Relaxed structures from a DFT study of these cases:
- Al on Zn's site with added H near the interface of amorphous Al2O3 on amorphous InGaZn4O7
- Al on Zn's site near the interface of amorphous Al2O3 on amorphous InGaZn4O7

They can include metastable forms and reference structures, such as a clean host or a free molecule. Learned potentials proposed many of the starting structures, and made any amorphous part.

A periodic cell (Al53Ga11In11O155Zn43, charge +1), relaxed in HSE06:
273
Lattice="11 0 0 0 11 0 0 0 25.5228" pbc="T T T"
Al 3.627 1.348 0.024
Zn 3.573 4.386 0.04
Zn 0.564 1.348 0.17
O 5.519 3.885 0.164
O 8.57 7.767 0.17
Al 10.697 4.591 0.326
Zn 2.255 6.967 0.344
Zn 10.527 7.91 0.421
Zn 5.099 8.64 0.362
Ga 6.648 0.501 0.496
O 7.008 9.732 0.564
In 7.583 5.833 0.664
O 3.209 8.842 0.762
Zn 8.62 2.305 1.397
O 3.002 5.614 1.42
O 6.017 7.209 1.417
O 3.964 1.863 1.682
O 10.437 1.565 1.809
O 6.874 1.364 2.1
O 7.776 3.986 2.052
O 10.875 4.482 2.11
O 0.874 7.606 2.094
In 7.749 8.457 2.105
In 5.729 3.2 2.255
Zn 4.467 6.528 2.371
Zn 1.369 5.704 2.562
O 8.662 6.592 2.553
Zn 2.375 8.899 2.59
Zn 10.688 10.905 2.761
Ga 3.063 0.97 3.034
O 9.537 9.356 2.951
O 1.676 10.691 3.025
Zn 0.336 2.799 3.15
O 4.873 4.875 3.296
Zn 10.494 7.692 3.526
In 8.941 4.824 3.63
O 3.796 7.919 3.616
O 6.963 9.59 3.631
O 4.393 0.019 3.85
O 2.18 2.445 3.795
Zn 6.307 0.652 3.854
O 5.55 2.547 4.354
O 1.959 5.464 4.443
Zn 5.294 8.945 4.424
In 3.446 3.86 4.62
Ga 8.641 10.006 4.596
O 10.212 3.407 4.681
O 10.272 0.165 4.769
Zn 5.769 5.706 4.817
O 0.93 8.402 4.866
O 9.96 6.325 5.022
Zn 2.607 7.312 5.068
Zn 1.056 10.357 5.057
O 7.587 5.009 5.279
O 7.669 0.422 5.359
O 6.35 7.361 5.537
Zn 4.231 0.447 5.738
In 0.385 4.835 5.732
O 8.915 8.642 5.812
Zn 9.402 1.526 5.942
Ga 8.128 6.857 5.891
O 4.641 4.641 6.076
O 2.368 0.187 6.214
In 6.437 3.218 6.183
O 5.09 9.728 6.196
In 10.755 7.955 6.579
O 1.782 3.566 6.676
O 3.221 7.71 6.854
Zn 6.617 10.812 6.907
O 5.345 1.457 7.016
Zn 1.487 1.645 7.025
O 8.175 2.453 7.157
Zn 5.262 8.087 7.177
O 0.545 6.157 7.419
Zn 2.728 9.574 7.459
O 10.677 1.439 7.613
O 8.705 6.881 7.725
O 0.747 9.35 7.66
Zn 4.674 5.126 7.96
O 6.242 4.045 8.199
Zn 2.285 6.8 8.262
Ga 1.959 3.823 8.523
O 5.601 6.771 8.522
O 6.773 9.75 8.499
Zn 4.219 1.174 8.574
Zn 9.693 2.85 8.556
Zn 0.019 10.807 8.66
Zn 6.982 2.366 8.805
Zn 7.308 5.628 8.81
O 2.539 2.106 8.9
O 3.812 10.294 8.925
Zn 10.251 5.719 8.954
O 3.11 5.106 9.107
In 8.282 8.509 9.057
O 0.39 3.997 9.431
O 8.782 4.47 9.359
O 9.467 10.088 9.713
O 5.653 1.439 9.947
O 2.436 7.65 9.94
O 8.555 2.042 10.1
Zn 5.681 10.265 10.118
O 10.508 7.065 10.316
O 1.148 10.946 10.28
O 7.541 7.116 10.398
Zn 5.523 7.296 10.381
In 2.83 9.591 10.677
Ga 8.526 0.35 10.797
In 2.122 1.68 10.967
Ga 8.418 3.686 11.108
Ga 1.131 7.216 11.126
Zn 3.479 5.119 11.191
O 4.761 8.855 11.246
Ga 5.359 2.511 11.387
O 6.608 3.875 11.419
Zn 0.382 4.388 11.388
Zn 10.752 9.897 11.367
O 3.666 3.194 11.519
O 7.092 10.513 11.457
Zn 8.993 6.956 11.693
O 3.478 0.307 11.801
O 9.581 4.928 11.868
O 4.952 6.15 11.93
O 0.679 2.623 12.141
O 1.73 5.707 12.113
O 1.197 8.796 12.054
O 9.744 0.344 12.165
O 9.379 8.62 12.678
Zn 6.452 5.309 12.789
O 8.476 2.643 12.952
Zn 4.753 7.863 12.968
Zn 7.757 9.63 13.032
Ga 10.167 1.872 13.066
O 5.473 1.804 13.274
Al 4.045 0.516 13.409
O 7.97 6.191 13.663
Zn 0.018 8.587 13.702
Zn 9.694 5.318 13.804
O 3.05 7.511 13.9
Al 2.072 6.021 14.029
Zn 1.472 2.76 14.139
O 6.355 8.382 14.099
O 3.134 1.753 14.164
Ga 7.122 2.429 14.15
Al 4.289 3.122 14.244
O 2.952 4.377 14.233
O 0.276 6.699 14.234
O 0.139 1.277 14.445
O 10.695 3.861 14.429
O 6.025 4.04 14.366
O 4.206 10.019 14.368
O 7.195 10.716 14.613
O 1.256 9.656 14.83
Al 7.589 7.366 14.954
Al 2.856 8.903 14.955
Al 5.795 9.799 15.266
Al 0.362 0.012 15.562
O 7.797 1.92 15.799
O 9.06 7.843 15.825
O 1.847 5.918 15.941
Al 8.127 0.202 16.003
O 4.449 3.071 16.047
Al 5.989 4.899 16.039
Al 0.25 6.716 16.043
O 9.709 10.43 15.963
O 4.377 5.611 16.092
Al 10.819 3.834 16.153
Al 2.976 4.4 16.204
O 6.774 6.482 16.206
O 1.527 3.237 16.281
O 5.322 0.169 16.577
O 10.165 5.468 16.646
O 3.186 8.374 16.591
O 6.396 8.947 16.708
O 7.445 4.231 16.928
O 0.363 8.196 17.049
Al 9.752 8.964 16.962
O 0.911 0.539 17.063
Al 4.826 1.758 17.162
O 9.856 2.939 17.251
Al 7.978 2.591 17.523
Al 3.548 6.466 17.459
Al 1.619 1.988 17.565
Al 8.628 5.38 17.588
O 7.739 0.039 17.741
Al 6.438 7.495 17.802
Al 1.941 8.643 17.845
O 3.28 1.53 17.988
O 3.091 4.702 17.974
Al 6.099 10.265 17.995
O 6.155 2.433 18.169
O 5.046 6.584 18.461
O 7.799 6.611 18.55
O 2.417 7.173 18.626
O 9.494 9.438 18.657
O 2.245 10.027 18.844
O 1.088 2.945 18.941
O 8.793 1.918 19.073
Al 10.204 3.083 19.122
O 9.166 4.581 19.131
O 5.987 8.841 19.084
Al 8.951 0.153 19.234
O 5.121 0.179 19.325
Al 3.35 0.329 19.28
Al 2.516 4.18 19.536
Al 5.744 3.118 19.728
O 3.956 3.106 20.128
O 6.458 4.709 20.058
O 1.133 5.297 20.076
Al 5.195 5.942 20.099
O 0.734 8.416 20.132
Al 10.005 8.516 20.06
Al 8.171 5.643 20.169
O 10.681 0.263 20.254
Al 2.025 6.958 20.339
Al 1.184 10.147 20.425
O 9.324 7.013 20.464
O 3.574 5.576 20.641
Al 5.053 8.644 20.576
O 7.775 10.815 20.552
O 2.451 0.415 20.795
Al 6.133 0.358 20.886
O 10.53 3.034 20.953
O 3.324 8.327 20.97
O 5.936 2.087 21.146
O 5.87 7.165 21.195
Al 0.559 4.374 21.432
O 9.53 9.195 21.642
O 5.297 9.996 21.649
Al 10.757 1.43 21.671
Al 4.293 2.63 21.858
O 2.178 3.778 22.035
O 8.373 5.563 22.028
O 1.84 6.645 22.137
Al 9.034 7.309 22.191
Al 8.424 10.495 22.222
O 0.949 10.083 22.355
O 9.246 1.133 22.523
Al 3.285 5.336 22.512
Al 2.357 0.323 22.583
Al 2.987 8.067 22.743
O 3.974 1.147 22.764
O 4.721 4.085 22.822
O 1.08 1.623 22.929
O 6.844 0.333 22.964
O 10.78 4.833 22.963
O 7.64 7.941 23.011
Al 5.984 7.22 23.09
O 4.221 6.826 23.157
Al 8.953 4.599 23.345
O 10.443 7.503 23.269
O 7.561 3.389 23.399
Al 10.624 9.315 23.37
Al 5.072 10.563 23.378
Al 7.905 1.668 23.537
O 3.261 9.848 23.474
Al 0.822 6.364 23.649
Al 1.654 3.272 23.763
O 8.971 9.954 23.888
Al 6.049 4.223 24.007
O 2.284 5.095 24.084
O 5.758 8.874 24.078
O 6.545 5.883 24.218
O 1.944 7.874 24.209
Al 7.711 8.895 24.55
O 3.022 2.737 24.749
Al 2.125 9.573 24.993
O 5.055 0.412 25.07
O 0.399 3.173 25.083
O 9.081 4.749 25.124
O 0.305 9.542 25.078
O 8.014 1.474 25.259
O 0.353 6.16 25.417
O 2.182 0.323 25.488

A periodic cell (Al53Ga11In11O155Zn43, net moment 1 μB), relaxed in HSE06:
273
Lattice="11 0 0 0 11 0 0 0 25.5228" pbc="T T T"
Al 3.61 1.345 0.027
Zn 3.555 4.386 0.036
O 5.5 3.875 0.15
Zn 0.552 1.346 0.183
O 8.557 7.76 0.16
Al 10.684 4.582 0.324
Zn 2.213 6.982 0.379
Zn 10.509 7.903 0.422
Zn 5.087 8.633 0.363
Ga 6.632 0.497 0.494
O 6.999 9.729 0.558
In 7.574 5.822 0.667
O 3.198 8.849 0.76
Zn 8.608 2.298 1.407
O 2.993 5.611 1.416
O 6.009 7.204 1.409
O 3.935 1.859 1.686
O 10.424 1.552 1.806
O 7.758 3.985 2.045
O 6.852 1.367 2.094
O 10.871 4.467 2.106
O 0.877 7.589 2.072
In 7.743 8.451 2.107
In 5.708 3.202 2.257
Zn 4.46 6.523 2.373
O 8.664 6.584 2.542
Zn 1.371 5.678 2.584
Zn 2.369 8.891 2.607
Zn 10.699 10.897 2.776
O 9.537 9.347 2.944
O 1.675 10.678 3.025
Ga 3.052 0.962 3.054
Zn 0.329 2.785 3.157
O 4.872 4.877 3.3
Zn 10.489 7.675 3.511
In 8.936 4.812 3.633
O 3.797 7.915 3.618
O 6.963 9.593 3.627
O 4.4 0.013 3.848
Zn 6.307 0.652 3.849
O 2.164 2.423 3.838
O 5.515 2.546 4.373
Zn 5.28 8.971 4.422
O 1.961 5.444 4.46
In 3.463 3.846 4.646
Ga 8.644 10.008 4.596
O 10.201 3.372 4.702
O 10.279 0.157 4.772
Zn 5.762 5.725 4.818
O 0.938 8.373 4.834
O 9.956 6.319 5.023
Zn 2.615 7.29 5.076
Zn 1.046 10.316 5.103
O 7.671 0.44 5.34
O 7.578 5.013 5.275
O 6.353 7.38 5.533
Zn 4.259 0.495 5.736
In 0.39 4.82 5.764
O 8.915 8.652 5.818
Zn 9.393 1.583 5.88
Ga 8.13 6.863 5.884
O 4.654 4.668 6.101
O 2.393 0.22 6.189
In 6.436 3.245 6.193
O 5.093 9.756 6.202
In 10.763 7.939 6.56
O 1.851 3.575 6.735
Zn 1.424 1.698 6.803
O 3.238 7.718 6.858
Zn 6.625 10.848 6.905
O 5.346 1.488 7.058
O 8.164 2.447 7.154
Zn 5.269 8.095 7.16
O 0.583 6.175 7.436
Zn 2.76 9.599 7.443
O 0.761 9.418 7.526
O 10.703 1.479 7.579
O 8.712 6.888 7.716
Zn 4.693 5.141 7.992
O 6.266 4.068 8.22
Zn 2.332 6.781 8.27
Zn 9.687 2.882 8.499
O 5.619 6.802 8.529
O 6.788 9.807 8.508
Zn 4.211 1.195 8.61
Ga 2 3.799 8.591
Zn 0.012 10.818 8.586
Zn 6.973 2.37 8.811
Zn 7.335 5.649 8.81
O 3.831 10.311 8.922
Zn 10.301 5.735 8.956
In 8.288 8.536 9.009
O 2.648 2.184 9.16
O 3.157 5.09 9.197
O 8.829 4.501 9.336
O 0.418 4.004 9.463
O 9.49 10.098 9.68
O 2.479 7.662 9.934
O 5.651 1.473 10
O 8.581 2.062 10.069
Zn 5.734 10.317 10.134
O 1.14 10.848 10.212
O 10.557 7.077 10.332
O 7.58 7.154 10.39
Zn 5.566 7.352 10.379
In 2.874 9.593 10.668
Ga 8.598 0.379 10.788
In 1.957 1.558 11.008
Ga 8.487 3.705 11.071
Ga 1.186 7.224 11.128
Zn 3.552 5.141 11.259
O 4.805 8.917 11.262
Zn 10.742 9.834 11.335
O 6.695 3.916 11.374
Zn 0.438 4.421 11.394
Ga 5.488 2.516 11.471
O 7.169 10.539 11.458
Zn 9.029 6.977 11.681
O 3.422 0.343 11.832
O 9.629 4.934 11.871
O 5.017 6.224 11.929
O 9.881 0.422 12.09
O 3.994 3.391 12.078
O 1.775 5.732 12.133
O 1.238 8.799 12.066
O 0.727 2.67 12.199
Zn 6.506 5.329 12.75
O 9.426 8.662 12.656
O 8.473 2.625 12.948
Zn 4.764 7.891 12.975
Zn 7.769 9.618 13.028
Ga 10.173 1.92 13.111
O 5.581 1.674 13.268
Al 4.08 0.539 13.421
O 8.01 6.231 13.642
Zn 0.057 8.592 13.696
Zn 9.701 5.315 13.805
O 3.06 7.53 13.916
Al 4.242 3.234 13.986
Al 2.068 6.057 14.057
O 6.366 8.379 14.097
O 3.185 1.777 14.194
Ga 7.118 2.422 14.155
Zn 1.497 2.731 14.19
O 6.04 4.055 14.283
O 2.865 4.417 14.277
O 0.278 6.695 14.258
O 0.163 1.256 14.448
O 10.63 3.807 14.429
O 4.217 10.023 14.361
O 7.237 10.674 14.627
O 1.265 9.655 14.851
Al 7.581 7.353 14.961
Al 2.87 8.921 14.967
Al 5.806 9.801 15.255
Al 0.368 0.005 15.58
O 7.796 1.906 15.8
O 9.034 7.847 15.85
Al 8.135 0.196 16.013
O 4.511 3.149 15.968
Al 5.934 4.842 15.998
O 1.858 5.972 15.999
O 9.72 10.433 15.984
Al 10.791 3.824 16.149
O 4.364 5.65 16.062
Al 0.243 6.719 16.07
Al 2.997 4.399 16.18
O 6.777 6.434 16.198
O 1.51 3.256 16.279
O 5.328 0.182 16.553
O 10.139 5.462 16.629
O 3.182 8.399 16.606
O 6.347 8.928 16.702
O 7.421 4.206 16.9
Al 9.737 8.965 16.975
O 0.914 0.552 17.073
Al 4.823 1.797 17.075
O 0.347 8.204 17.065
O 9.849 2.918 17.251
Al 3.507 6.473 17.426
Al 7.961 2.588 17.518
Al 8.571 5.391 17.548
Al 1.617 2.007 17.558
O 7.726 0.015 17.741
Al 6.402 7.482 17.788
O 3.291 1.549 17.941
Al 1.93 8.65 17.853
O 3.101 4.686 17.958
Al 6.073 10.264 17.983
O 6.135 2.423 18.146
O 5.01 6.586 18.447
O 7.765 6.609 18.546
O 2.397 7.171 18.622
O 9.483 9.439 18.666
O 2.24 10.043 18.839
O 1.08 2.948 18.939
O 8.769 1.913 19.069
Al 10.184 3.083 19.111
O 9.136 4.579 19.095
O 5.973 8.837 19.076
Al 8.933 0.149 19.235
O 5.106 0.17 19.323
Al 3.343 0.357 19.257
Al 2.509 4.184 19.524
Al 5.721 3.105 19.705
O 6.435 4.699 20.036
O 3.936 3.09 20.116
O 1.12 5.299 20.065
Al 8.155 5.64 20.149
Al 5.177 5.937 20.078
O 0.729 8.424 20.124
Al 10 8.514 20.061
O 10.669 0.269 20.248
Al 2.016 6.957 20.335
Al 1.177 10.159 20.416
O 9.315 7.009 20.451
O 3.559 5.565 20.628
Al 5.041 8.638 20.566
O 7.761 10.811 20.553
O 2.443 0.428 20.782
Al 6.116 0.349 20.88
O 10.509 3.037 20.94
O 3.313 8.32 20.965
O 5.923 2.081 21.128
O 5.858 7.154 21.181
Al 0.547 4.372 21.421
O 9.521 9.194 21.637
O 5.29 9.985 21.647
Al 10.741 1.434 21.663
Al 4.284 2.622 21.847
O 2.164 3.775 22.022
O 8.36 5.555 22.01
O 1.829 6.641 22.13
Al 9.023 7.3 22.181
Al 8.41 10.491 22.221
O 0.94 10.084 22.344
O 9.233 1.131 22.519
Al 3.273 5.327 22.503
Al 2.346 0.323 22.575
Al 2.979 8.059 22.74
O 3.967 1.139 22.752
O 4.709 4.077 22.808
O 1.068 1.624 22.911
O 10.764 4.83 22.949
O 6.831 0.33 22.961
O 7.629 7.937 22.999
O 4.213 6.815 23.142
Al 5.975 7.211 23.079
Al 8.937 4.596 23.336
O 10.436 7.497 23.252
O 7.547 3.383 23.388
Al 10.614 9.309 23.361
Al 5.059 10.555 23.376
Al 7.893 1.664 23.537
O 3.251 9.84 23.463
Al 0.815 6.357 23.647
Al 1.643 3.267 23.755
O 8.959 9.948 23.882
Al 6.034 4.217 24
O 2.269 5.084 24.071
O 5.747 8.864 24.074
O 6.539 5.875 24.203
O 1.942 7.86 24.21
Al 7.697 8.888 24.546
O 3.014 2.731 24.739
Al 2.115 9.566 24.988
O 5.039 0.408 25.066
O 0.388 3.167 25.072
O 9.07 4.741 25.113
O 0.296 9.527 25.064
O 7.999 1.471 25.257
O 0.334 6.151 25.405
O 2.165 0.321 25.459

A periodic cell (Al53Ga11HIn11O155Zn43), relaxed in r2SCAN:
274
Lattice="11 0 0 0 11 0 0 0 25.5228" pbc="T T T"
Al 3.622 1.353 0.049
Zn 3.561 4.395 0.056
Zn 0.556 1.335 0.21
O 5.517 3.901 0.183
O 8.555 7.746 0.173
Al 10.683 4.575 0.355
Zn 2.232 6.978 0.393
Zn 10.508 7.899 0.448
Zn 5.083 8.631 0.385
Ga 6.64 0.498 0.525
O 7.001 9.728 0.581
In 7.555 5.807 0.681
O 3.204 8.848 0.791
Zn 8.604 2.309 1.428
O 2.981 5.601 1.441
O 5.997 7.193 1.435
O 3.941 1.871 1.706
O 10.411 1.56 1.824
O 6.862 1.369 2.125
O 7.743 3.981 2.075
O 10.844 4.468 2.145
O 0.866 7.599 2.083
In 7.734 8.446 2.124
In 5.68 3.194 2.294
Zn 4.447 6.515 2.396
Zn 1.347 5.692 2.589
O 8.677 6.59 2.564
Zn 2.352 8.902 2.629
Zn 10.697 10.889 2.777
O 9.529 9.35 2.944
O 1.653 10.682 3.006
Ga 3.033 0.954 3.058
Zn 0.313 2.77 3.176
O 4.835 4.868 3.331
Zn 10.467 7.668 3.517
O 3.78 7.915 3.619
O 6.941 9.597 3.641
In 8.925 4.811 3.652
O 2.143 2.434 3.801
O 4.387 10.985 3.821
Zn 6.29 0.632 3.859
O 5.48 2.51 4.396
Zn 5.253 8.965 4.431
O 1.934 5.473 4.451
Ga 8.628 10.021 4.595
O 10.177 3.36 4.714
In 3.392 3.84 4.708
O 10.258 0.166 4.767
Zn 5.723 5.74 4.826
O 0.897 8.364 4.83
O 9.934 6.303 5.032
Zn 2.588 7.31 5.073
Zn 0.99 10.306 5.172
O 7.66 0.455 5.347
O 7.547 5.011 5.285
O 6.325 7.386 5.538
Zn 4.28 0.536 5.709
In 0.362 4.826 5.755
O 8.888 8.646 5.798
Zn 9.394 1.577 5.908
Ga 8.095 6.861 5.903
O 2.416 0.219 6.109
O 4.651 4.66 6.104
In 6.433 3.236 6.208
O 5.087 9.784 6.19
O 1.837 3.583 6.614
In 10.721 7.944 6.587
O 3.242 7.764 6.824
Zn 1.49 1.639 6.937
Zn 6.635 10.859 6.919
O 5.359 1.485 7.054
O 8.159 2.442 7.181
Zn 5.305 8.177 7.216
O 0.555 6.176 7.42
O 0.754 9.495 7.435
Zn 2.794 9.641 7.394
O 10.676 1.474 7.546
O 8.722 6.885 7.717
Zn 4.712 5.171 7.973
O 6.264 4.073 8.234
Zn 2.322 6.807 8.202
Zn 9.71 2.857 8.524
Ga 2.044 3.777 8.507
O 5.635 6.814 8.507
O 6.737 9.723 8.461
Zn 4.245 1.218 8.632
Zn 0.016 10.839 8.589
O 2.467 1.99 8.713
Zn 6.973 2.382 8.861
Zn 7.341 5.621 8.858
O 3.834 10.308 8.908
O 3.108 5.157 9.026
Zn 10.303 5.701 8.957
In 8.267 8.508 9.076
O 8.843 4.46 9.344
O 0.457 3.981 9.405
O 9.495 10.089 9.652
O 2.406 7.669 9.878
O 5.668 1.463 10.02
O 8.611 2.027 10.087
Zn 5.668 10.302 10.112
O 1.106 10.889 10.224
O 10.496 7.097 10.283
O 7.551 7.073 10.398
Zn 5.534 7.303 10.37
In 2.837 9.576 10.656
Ga 8.543 0.332 10.763
In 2.062 1.635 10.863
O 3.517 3.164 10.916
Ga 8.466 3.669 11.112
Ga 1.134 7.201 11.091
Zn 3.492 5.095 11.163
O 4.774 8.861 11.235
O 6.662 3.912 11.335
Zn 10.739 9.83 11.329
Ga 5.255 2.656 11.426
Zn 0.435 4.37 11.362
O 7.166 10.361 11.364
O 3.455 0.295 11.747
Zn 8.995 6.914 11.698
O 9.636 4.927 11.855
O 4.952 6.162 11.894
O 1.207 8.771 12.048
O 0.646 2.591 12.1
O 1.751 5.713 12.094
O 9.729 0.268 12.173
H 4.673 3.854 12.672
O 9.403 8.573 12.68
Zn 6.412 5.234 12.796
O 8.506 2.626 12.93
Zn 4.785 7.859 12.948
Ga 10.175 1.817 13.03
Zn 7.798 9.623 13.021
O 5.579 1.662 13.242
Al 4.09 0.54 13.337
O 7.974 6.178 13.633
Zn 0.041 8.562 13.699
Zn 9.683 5.292 13.797
O 3.086 7.525 13.896
O 3.152 1.844 13.953
Al 2.098 6.046 14.033
Ga 7.144 2.356 14.133
Zn 1.472 2.786 14.097
Al 4.321 3.215 14.143
O 6.368 8.381 14.087
O 2.867 4.412 14.279
O 0.33 6.683 14.279
O 4.222 10.055 14.336
O 0.147 1.293 14.443
O 10.712 3.884 14.442
O 6.181 3.998 14.461
O 7.244 10.697 14.609
O 1.269 9.66 14.801
Al 7.619 7.366 14.925
Al 2.886 8.939 14.926
Al 5.806 9.809 15.245
Al 0.382 0.012 15.544
O 7.843 1.906 15.806
O 9.078 7.856 15.813
Al 8.157 0.192 16.01
O 4.373 3.009 15.963
Al 6.084 4.907 16.048
O 1.954 5.994 16.04
O 9.74 10.435 15.979
O 4.442 5.551 16.096
Al 0.322 6.711 16.087
Al 10.822 3.82 16.163
Al 3.006 4.356 16.197
O 6.826 6.498 16.206
O 1.522 3.236 16.299
O 5.332 0.171 16.562
O 3.227 8.441 16.572
O 10.223 5.471 16.692
O 6.388 8.95 16.702
O 0.954 0.52 17.048
O 7.501 4.242 16.984
Al 9.776 8.96 16.964
Al 4.812 1.763 17.109
O 0.393 8.214 17.061
O 9.876 2.92 17.276
Al 3.531 6.432 17.421
Al 7.99 2.581 17.521
Al 1.627 1.983 17.57
Al 8.679 5.397 17.624
O 7.746 0.03 17.749
Al 6.447 7.496 17.793
Al 1.989 8.668 17.826
O 3.293 1.535 17.992
O 3.121 4.663 17.982
Al 6.095 10.263 17.985
O 6.14 2.436 18.133
O 5.047 6.58 18.44
O 7.811 6.62 18.569
O 2.443 7.188 18.618
O 9.504 9.43 18.666
O 2.26 10.034 18.864
O 1.098 2.919 18.967
O 8.78 1.918 19.096
Al 10.21 3.074 19.142
O 5.997 8.839 19.087
Al 8.951 0.147 19.241
O 9.2 4.59 19.167
O 5.131 0.175 19.335
Al 3.361 0.345 19.294
Al 2.521 4.163 19.544
Al 5.746 3.103 19.709
O 3.96 3.082 20.142
O 6.46 4.697 20.052
O 1.133 5.299 20.068
Al 5.194 5.934 20.076
Al 10.013 8.508 20.072
Al 8.17 5.64 20.188
O 0.742 8.411 20.155
O 10.691 0.264 20.265
Al 2.027 6.962 20.332
Al 1.197 10.144 20.436
O 9.342 7 20.486
O 3.576 5.567 20.64
Al 5.055 8.637 20.576
O 7.783 10.801 20.567
O 2.462 0.417 20.817
Al 6.139 0.344 20.888
O 10.525 3.034 20.974
O 3.324 8.327 20.981
O 5.961 2.078 21.139
O 5.871 7.15 21.19
Al 0.549 4.388 21.435
Al 10.759 1.43 21.688
O 9.54 9.193 21.657
O 5.307 9.982 21.662
Al 4.326 2.614 21.865
O 2.163 3.786 22.04
O 8.357 5.562 22.048
O 1.834 6.643 22.144
Al 9.036 7.307 22.209
Al 8.423 10.483 22.241
O 0.956 10.075 22.377
O 9.248 1.127 22.541
Al 3.283 5.329 22.514
Al 2.364 0.32 22.605
O 3.994 1.137 22.775
O 4.723 4.079 22.823
Al 2.98 8.063 22.757
O 1.085 1.62 22.945
O 6.844 0.324 22.988
O 10.77 4.836 22.975
O 7.632 7.954 23.006
Al 5.981 7.215 23.09
O 4.218 6.82 23.16
O 10.441 7.5 23.295
O 7.55 3.379 23.407
Al 8.946 4.589 23.359
Al 10.625 9.314 23.394
Al 5.076 10.556 23.396
O 3.265 9.841 23.493
Al 7.906 1.66 23.561
Al 0.823 6.358 23.672
Al 1.656 3.266 23.775
O 8.97 9.948 23.911
Al 6.04 4.22 24.018
O 2.28 5.09 24.095
O 5.752 8.863 24.101
O 6.544 5.882 24.216
O 1.946 7.863 24.236
Al 7.702 8.889 24.565
O 3.042 2.74 24.748
Al 2.123 9.569 25.02
O 5.049 0.411 25.091
O 0.406 3.163 25.108
O 9.069 4.723 25.143
O 0.301 9.536 25.105
O 8.012 1.471 25.285
O 0.339 6.143 25.436
O 2.176 0.328 25.484
